Relaxed structures from a DFT study of gaseous TiCp(OMe); name: (cyclopentadienyl)(methoxo)titanium

They can include metastable forms and fragments. An ion may have rearranged or come apart. Learned potentials proposed many of the starting structures.

The neutral form of TiCp(OMe) (6 C, 8 H, 1 O and 1 Ti atoms, triplet), relaxed in ωB97X-D3(BJ):
16
pbc="F F F"
Ti -0.128 -0.122 0.224
C -0.31 1.633 -1.399
C 0.786 1.952 -0.561
C 1.764 0.934 -0.706
C 1.27 -0.019 -1.641
C -0.016 0.417 -2.068
H -1.225 2.217 -1.505
H 0.86 2.825 0.089
H 2.73 0.899 -0.202
H 1.795 -0.908 -1.99
H -0.656 -0.086 -2.794
C -1.39 -1.973 2.539
O -0.851 -1.156 1.547
H -2.374 -2.372 2.234
H -0.725 -2.831 2.75
H -1.529 -1.412 3.482

The cation of TiCp(OMe) (6 C, 8 H, 1 O and 1 Ti atoms, charge +1, doublet), relaxed in ωB97X-D3(BJ):
16
pbc="F F F"
Ti -0.217 -0.008 0.231
C -0.321 1.623 -1.455
C 0.733 1.973 -0.574
C 1.698 0.926 -0.599
C 1.236 -0.074 -1.505
C -0.018 0.357 -2.03
H -1.218 2.216 -1.649
H 0.791 2.883 0.027
H 2.635 0.902 -0.038
H 1.756 -0.999 -1.762
H -0.63 -0.181 -2.757
C -1.315 -1.962 2.472
O -0.778 -1.133 1.447
H -2.404 -2.046 2.34
H -0.856 -2.958 2.402
H -1.092 -1.519 3.453
